Relaxed structures: Pbam Ca2SnO4(010) on P63mc ZnO(0001)A

2 cells of Ca2SnO4(010) on 4 of ZnO(0001)A, with [101] along [11-20]; the film is strained by −1.1% and −2.6% in the plane and +2.0% along its normal. The learned potential PET-MAD placed the film on the substrate, for up to three pairs of terminations. DFT then relaxed up to 6 Å on each side of the interface, with the rest of the substrate held and the rest of the film rigid, and the same atoms of each slab alone.

The interface (16 Ca, 68 O, 8 Sn and 36 Zn atoms), relaxed in r2SCAN+rVV10:
128
Lattice="6.4641 0 0 -3.232 5.5981 0 0 0 56" pbc="T T F"
Zn -1.614 2.807 6.815
O 4.848 1.047 7.643
O -0.098 3.687 7.65
O 3.324 3.684 7.649
O 1.618 0.937 7.729
Zn 1.617 4.67 8.05
Zn 0.111 1.802 8.419
Zn 3.121 1.805 8.421
Zn -1.62 4.796 8.428
O 1.618 4.664 10.123
O -0.006 1.868 10.364
O 3.228 1.867 10.369
O -1.617 4.662 10.37
Zn 4.846 0.889 10.915
Zn 0.039 3.752 10.917
Zn 3.193 3.751 10.919
Zn 1.614 0.933 10.959
O 1.616 0.933 12.901
O 4.848 0.933 12.901
O 0 3.732 12.901
O 3.232 3.732 12.901
Zn 0 1.866 13.527
Zn 3.232 1.866 13.527
Zn -1.616 4.665 13.527
Zn 1.616 4.665 13.527
O 0 1.866 15.502
O 3.232 1.866 15.502
O -1.616 4.665 15.502
O 1.616 4.665 15.502
Zn 1.616 0.933 16.128
Zn 4.848 0.933 16.128
Zn 0 3.732 16.128
Zn 3.232 3.732 16.128
O 1.616 0.933 18.103
O 4.848 0.933 18.103
O 0 3.732 18.103
O 3.232 3.732 18.103
Zn 0 1.866 18.729
Zn 3.232 1.866 18.729
Zn -1.616 4.665 18.729
Zn 1.616 4.665 18.729
O 0 1.866 20.704
O 3.232 1.866 20.704
O -1.616 4.665 20.704
O 1.616 4.665 20.704
Zn 1.616 0.933 21.329
Zn 4.848 0.933 21.329
Zn 0 3.732 21.329
Zn 3.232 3.732 21.329
O 1.616 0.933 23.305
O 4.848 0.933 23.305
O 0 3.732 23.305
O 3.232 3.732 23.305
Zn 0 1.866 23.93
Zn 3.232 1.866 23.93
Zn -1.616 4.665 23.93
Zn 1.616 4.665 23.93
O -0.026 1.873 25.867
O -1.623 4.639 25.867
O 1.621 4.668 25.884
O 3.274 1.89 25.995
Zn 1.571 0.907 26.397
Zn 4.943 0.868 26.622
Zn 0.011 3.738 26.563
Zn 3.224 3.847 26.622
Zn 3.226 1.864 28.334
O 1.578 0.911 28.352
O -0.05 3.702 28.442
O 4.848 0.909 28.635
O 3.211 3.745 28.634
Zn 0.013 1.884 29.167
Zn -1.594 4.667 29.167
Ca 1.376 4.526 30.096
O 0.764 2.309 30.885
O -0.849 5.103 30.885
Ca 2.929 1.69 31.111
O 4.865 0.943 32.01
O 3.251 3.739 32.01
Ca 0.574 0.33 32.185
Ca -0.864 3.232 32.192
O 2.291 1.321 33.437
O 0.673 4.119 33.58
Sn 4.239 0.567 33.917
Sn 2.612 3.385 33.918
O 4.541 2.62 34.377
O 2.943 5.429 34.382
Ca 1.343 0.772 35.704
Ca -0.278 3.569 35.714
O 3.584 0.216 35.813
O 1.98 2.993 35.813
O -0.456 1.602 36.958
O -2.072 4.401 36.958
Ca 3.76 2.172 37.068
Ca 2.144 4.971 37.068
O 2.13 1.213 38.39
O 0.514 4.012 38.39
Sn 0.197 1.966 38.849
Sn -1.419 4.765 38.849
O 4.727 2.719 39.31
O 3.111 5.518 39.31
Ca 3.096 1.758 40.63
Ca 1.48 4.557 40.63
O 0.851 2.331 40.741
O -0.765 5.13 40.741
O 4.889 0.931 41.894
O 3.273 3.73 41.894
Ca 0.67 0.358 42.003
Ca -0.946 3.157 42.003
O 2.303 1.318 43.325
O 0.687 4.117 43.325
Sn 4.237 0.565 43.785
Sn 2.621 3.364 43.785
O 4.554 2.612 44.21
O 2.938 5.411 44.21
Ca 1.336 0.757 45.503
Ca -0.28 3.557 45.503
O 3.583 0.19 45.678
O 1.967 2.989 45.678
O -0.471 1.58 46.75
O -2.087 4.379 46.75
Ca 3.758 2.154 46.988
Ca 2.142 4.954 46.988
O 2.141 1.222 48.251
O 0.525 4.021 48.251
Sn 0.216 1.976 48.596
Sn -1.4 4.775 48.596
O 0.045 0.01 49.2
O -1.571 2.809 49.2

The strained slab of Pbam Ca2SnO4(010) alone (16 Ca, 32 O and 8 Sn atoms), relaxed in r2SCAN+rVV10:
56
Lattice="6.4641 0 0 -3.232 5.5981 0 0 0 32" pbc="T T F"
Ca 2.896 1.67 6.892
O 0.816 2.335 6.882
Ca 1.28 4.469 6.892
O -0.8 5.134 6.882
O 4.862 0.939 7.936
O 3.246 3.738 7.936
Ca 0.659 0.379 8.078
Ca -0.957 3.178 8.078
O 2.318 1.336 9.403
O 0.702 4.135 9.403
Sn 4.244 0.582 9.853
Sn 2.628 3.381 9.853
O 4.559 2.63 10.306
O 2.943 5.429 10.306
Ca 1.346 0.775 11.626
Ca -0.27 3.574 11.626
O 3.592 0.206 11.737
O 1.976 3.006 11.737
O -0.447 1.608 12.88
O -2.063 4.407 12.88
Ca 3.769 2.178 12.99
Ca 2.153 4.977 12.99
O 2.139 1.219 14.312
O 0.523 4.018 14.312
Sn 0.206 1.972 14.771
Sn -1.41 4.771 14.771
O 4.736 2.724 15.232
O 3.12 5.523 15.232
Ca 3.105 1.763 16.552
Ca 1.489 4.562 16.552
O 0.86 2.337 16.663
O -0.756 5.136 16.663
O 4.898 0.937 17.816
O 3.282 3.736 17.816
Ca 0.679 0.364 17.925
Ca -0.937 3.163 17.925
O 2.312 1.324 19.247
O 0.696 4.123 19.247
Sn 4.246 0.571 19.707
Sn 2.63 3.37 19.707
O 4.564 2.618 20.133
O 2.947 5.417 20.133
Ca 1.345 0.763 21.425
Ca -0.271 3.562 21.425
O 3.593 0.196 21.6
O 1.976 2.995 21.6
O -0.462 1.586 22.672
O -2.078 4.385 22.672
Ca 3.767 2.16 22.91
Ca 2.151 4.959 22.91
O 2.15 1.228 24.173
O 0.534 4.027 24.173
Sn 0.225 1.982 24.518
Sn -1.391 4.781 24.518
O 0.054 0.016 25.122
O -1.562 2.815 25.122

The interface (16 Ca, 68 O, 8 Sn and 36 Zn atoms), relaxed in r2SCAN+rVV10:
128
Lattice="6.4641 0 0 -3.232 5.5981 0 0 0 56" pbc="T T F"
Zn -1.614 2.807 6.841
O 4.848 1.047 7.669
O -0.098 3.687 7.676
O 3.324 3.684 7.675
O 1.618 0.937 7.754
Zn 1.617 4.67 8.075
Zn 0.111 1.802 8.445
Zn 3.121 1.805 8.447
Zn -1.62 4.796 8.454
O 1.618 4.664 10.149
O -0.006 1.868 10.39
O 3.228 1.867 10.395
O -1.617 4.662 10.396
Zn 4.846 0.889 10.94
Zn 0.039 3.752 10.943
Zn 3.193 3.751 10.945
Zn 1.614 0.933 10.984
O 1.616 0.933 12.927
O 4.848 0.933 12.927
O 0 3.732 12.927
O 3.232 3.732 12.927
Zn 0 1.866 13.552
Zn 3.232 1.866 13.552
Zn -1.616 4.665 13.552
Zn 1.616 4.665 13.552
O 0 1.866 15.528
O 3.232 1.866 15.528
O -1.616 4.665 15.528
O 1.616 4.665 15.528
Zn 1.616 0.933 16.153
Zn 4.848 0.933 16.153
Zn 0 3.732 16.153
Zn 3.232 3.732 16.153
O 1.616 0.933 18.129
O 4.848 0.933 18.129
O 0 3.732 18.129
O 3.232 3.732 18.129
Zn 0 1.866 18.754
Zn 3.232 1.866 18.754
Zn -1.616 4.665 18.754
Zn 1.616 4.665 18.754
O 0 1.866 20.73
O 3.232 1.866 20.73
O -1.616 4.665 20.73
O 1.616 4.665 20.73
Zn 1.616 0.933 21.355
Zn 4.848 0.933 21.355
Zn 0 3.732 21.355
Zn 3.232 3.732 21.355
O 1.616 0.933 23.331
O 4.848 0.933 23.331
O 0 3.732 23.331
O 3.232 3.732 23.331
Zn 0 1.866 23.956
Zn 3.232 1.866 23.956
Zn -1.616 4.665 23.956
Zn 1.616 4.665 23.956
O -0.009 1.883 25.892
O 3.244 1.882 25.892
O 1.617 4.65 25.906
O -1.615 4.617 26.02
Zn 1.617 0.98 26.45
Zn 4.85 0.918 26.564
Zn 0.099 3.683 26.643
Zn 3.136 3.683 26.643
O 1.62 0.964 28.409
O 4.852 0.967 28.436
Zn -1.614 4.658 28.395
O 0.021 3.728 28.66
O 3.216 3.727 28.658
Zn -0.031 1.842 29.179
Zn 3.271 1.84 29.179
Ca 1.621 4.867 30.08
O -0.075 0.882 30.848
O 3.32 0.882 30.848
Ca -1.61 5.147 31.176
O 1.623 3.181 31.985
O -1.609 3.203 32.129
Sn -0.011 1.92 32.612
Sn 3.258 1.92 32.612
O 1.623 0.65 33.153
O 4.855 0.763 33.276
Ca 1.623 4.396 34.326
O 0.038 2.75 34.468
O 3.209 2.75 34.468
Ca -1.609 4.355 34.492
Ca 4.856 1.56 35.725
O 0.006 5.522 35.658
O 3.241 5.522 35.658
Ca 1.624 1.599 35.754
O -1.611 3.465 37.075
O 1.621 3.465 37.075
Sn 0.008 4.763 37.534
Sn 3.241 4.763 37.534
O 1.627 0.462 37.994
O 4.859 0.462 37.994
Ca 1.61 2.355 39.315
Ca 4.842 2.355 39.315
O -0.004 4.016 39.425
O 3.228 4.016 39.425
O -0.004 1.217 40.578
O 3.228 1.217 40.578
Ca -1.622 5.154 40.688
Ca 1.61 5.154 40.688
O -1.607 3.263 42.01
O 1.625 3.263 42.01
Sn 0.007 1.965 42.47
Sn 3.239 1.965 42.47
O 1.621 0.667 42.93
O 4.853 0.667 42.93
O 0.015 2.719 44.345
O 3.247 2.719 44.345
Ca -1.595 4.371 44.25
Ca 1.637 4.371 44.25
O 0.017 5.521 45.514
O 3.249 5.521 45.514
Ca 1.632 1.568 45.582
Ca 4.864 1.568 45.582
O -1.6 3.485 46.86
O 1.632 3.485 46.86
Sn 0.016 4.77 47.407
Sn 3.248 4.77 47.407
O 1.632 0.496 47.829
O 4.864 0.496 47.829
Ca 1.632 2.437 48.978
Ca 4.864 2.437 48.978
O 0.016 3.807 49.184
O 3.248 3.807 49.184

The strained slab of Pbam Ca2SnO4(010) alone (16 Ca, 32 O and 8 Sn atoms), relaxed in r2SCAN+rVV10:
56
Lattice="6.4641 0 0 -3.232 5.5981 0 0 0 32" pbc="T T F"
O 0.01 0.99 6.808
O 3.242 0.99 6.808
Ca -1.606 5.219 7.029
Ca 1.626 5.219 7.029
O -1.605 3.273 8.162
O 1.627 3.272 8.162
Sn 0.01 1.955 8.583
Sn 3.243 1.955 8.583
O 1.626 0.669 9.132
O 4.858 0.669 9.132
Ca -1.605 4.356 10.424
Ca 1.627 4.356 10.425
O 0.011 2.707 10.477
O 3.243 2.707 10.477
Ca 1.627 1.562 11.742
Ca 4.859 1.562 11.742
O 0.011 5.503 11.656
O 3.243 5.503 11.656
O -1.607 3.447 13.074
O 1.625 3.447 13.074
Sn 0.012 4.745 13.533
Sn 3.244 4.745 13.533
O 1.63 0.445 13.993
O 4.862 0.445 13.993
Ca 1.614 2.337 15.314
Ca 4.846 2.337 15.314
O 0 3.998 15.425
O 3.232 3.998 15.425
O -0.001 1.2 16.577
O 3.231 1.2 16.577
Ca -1.619 5.136 16.687
Ca 1.614 5.136 16.687
O -1.603 3.245 18.009
O 1.629 3.245 18.009
Sn 0.011 1.947 18.469
Sn 3.243 1.947 18.469
O 1.624 0.649 18.929
O 4.856 0.649 18.929
Ca -1.592 4.353 20.25
Ca 1.64 4.353 20.25
O 0.018 2.701 20.344
O 3.25 2.701 20.344
O 0.02 5.503 21.513
O 3.252 5.503 21.513
Ca 1.636 1.55 21.581
Ca 4.868 1.55 21.581
O -1.596 3.467 22.859
O 1.636 3.467 22.859
Sn 0.02 4.752 23.407
Sn 3.252 4.752 23.407
O 1.635 0.478 23.828
O 4.867 0.478 23.828
Ca 1.635 2.419 24.977
Ca 4.867 2.419 24.977
O 0.019 3.789 25.183
O 3.251 3.789 25.183

The interface (16 Ca, 68 O, 8 Sn and 36 Zn atoms), relaxed in r2SCAN+rVV10:
128
Lattice="6.4641 0 0 -3.232 5.5981 0 0 0 56" pbc="T T F"
O 1.612 0.902 7.037
O -0.032 3.749 7.043
O 3.259 3.75 7.041
Zn -1.618 4.667 7.546
Zn 0.236 2.005 7.619
Zn 2.99 2.005 7.615
Zn 1.613 4.393 7.609
O -0.012 1.861 9.558
O 3.242 1.861 9.555
O -1.617 4.666 9.595
O 1.615 4.678 9.552
Zn 1.615 0.912 10.194
Zn 4.846 0.931 10.197
Zn -0.019 3.743 10.193
Zn 3.249 3.742 10.193
O 1.616 0.933 12.164
O 4.848 0.933 12.164
O 0 3.732 12.164
O 3.232 3.732 12.164
Zn 0 1.866 12.789
Zn 3.232 1.866 12.789
Zn -1.616 4.665 12.789
Zn 1.616 4.665 12.789
O 0 1.866 14.765
O 3.232 1.866 14.765
O -1.616 4.665 14.765
O 1.616 4.665 14.765
Zn 1.616 0.933 15.39
Zn 4.848 0.933 15.39
Zn 0 3.732 15.39
Zn 3.232 3.732 15.39
O 1.616 0.933 17.366
O 4.848 0.933 17.366
O 0 3.732 17.366
O 3.232 3.732 17.366
Zn 0 1.866 17.991
Zn 3.232 1.866 17.991
Zn -1.616 4.665 17.991
Zn 1.616 4.665 17.991
O 0 1.866 19.967
O 3.232 1.866 19.967
O -1.616 4.665 19.967
O 1.616 4.665 19.967
Zn 1.616 0.933 20.592
Zn 4.848 0.933 20.592
Zn 0 3.732 20.592
Zn 3.232 3.732 20.592
O 1.616 0.933 22.568
O 4.848 0.933 22.568
O 0 3.732 22.568
O 3.232 3.732 22.568
Zn 0 1.866 23.193
Zn 3.232 1.866 23.193
Zn -1.616 4.665 23.193
Zn 1.616 4.665 23.193
O 1.62 4.568 25.113
O 0.027 1.893 25.165
O 3.214 1.893 25.165
O -1.612 4.69 25.194
Zn 4.852 0.879 25.539
Zn 1.621 0.951 25.864
Zn 0.001 3.759 25.879
Zn 3.24 3.759 25.879
O 4.856 0.668 27.426
O 1.624 1.02 27.892
O -0.003 3.738 27.858
O 3.253 3.738 27.858
Zn -0.2 1.77 28.224
Zn 3.449 1.77 28.225
Zn 1.625 4.688 28.532
Zn -1.607 4.721 28.571
O 4.858 2.067 29.593
O 1.627 4.538 30.484
O -1.604 4.77 30.533
Ca -0.073 3.126 30.81
Ca 3.328 3.126 30.811
O 0.023 1.251 32.036
O 3.234 1.25 32.036
Sn 1.628 5.551 32.331
Sn -1.604 5.567 32.408
O 0.01 4.248 32.863
O 3.247 4.248 32.864
Ca 0.01 2.337 34.224
Ca 3.248 2.337 34.224
O 1.629 0.68 34.315
O 4.861 0.667 34.263
O -1.603 3.487 35.448
O 1.629 3.485 35.45
Ca 0.019 5.148 35.549
Ca 3.24 5.148 35.549
O 0.011 1.435 36.872
O 3.243 1.435 36.872
Sn 1.63 2.733 37.332
Sn 4.862 2.733 37.332
O 0.016 4.031 37.791
O 3.248 4.031 37.791
Ca 0 0.325 39.113
Ca 3.232 0.325 39.113
O 1.618 1.986 39.223
O 4.85 1.986 39.223
O -1.614 4.786 40.376
O 1.618 4.786 40.376
Ca 0 3.124 40.486
Ca 3.232 3.124 40.486
O 0.015 1.233 41.808
O 3.247 1.233 41.808
Sn -1.603 5.533 42.267
Sn 1.629 5.533 42.267
O 0.01 4.235 42.728
O 3.243 4.235 42.728
Ca 0.027 2.341 44.048
Ca 3.259 2.341 44.048
O 1.637 0.689 44.143
O 4.869 0.689 44.143
O -1.593 3.491 45.311
O 1.639 3.491 45.311
Ca 0.022 5.136 45.38
Ca 3.254 5.136 45.38
O 0.022 1.455 46.658
O 3.254 1.455 46.658
Sn 1.638 2.74 47.205
Sn 4.87 2.74 47.205
O 0.022 4.064 47.626
O 3.254 4.064 47.626
Ca 0.021 0.407 48.776
Ca 3.253 0.407 48.776
O 1.637 1.777 48.981
O 4.87 1.777 48.981
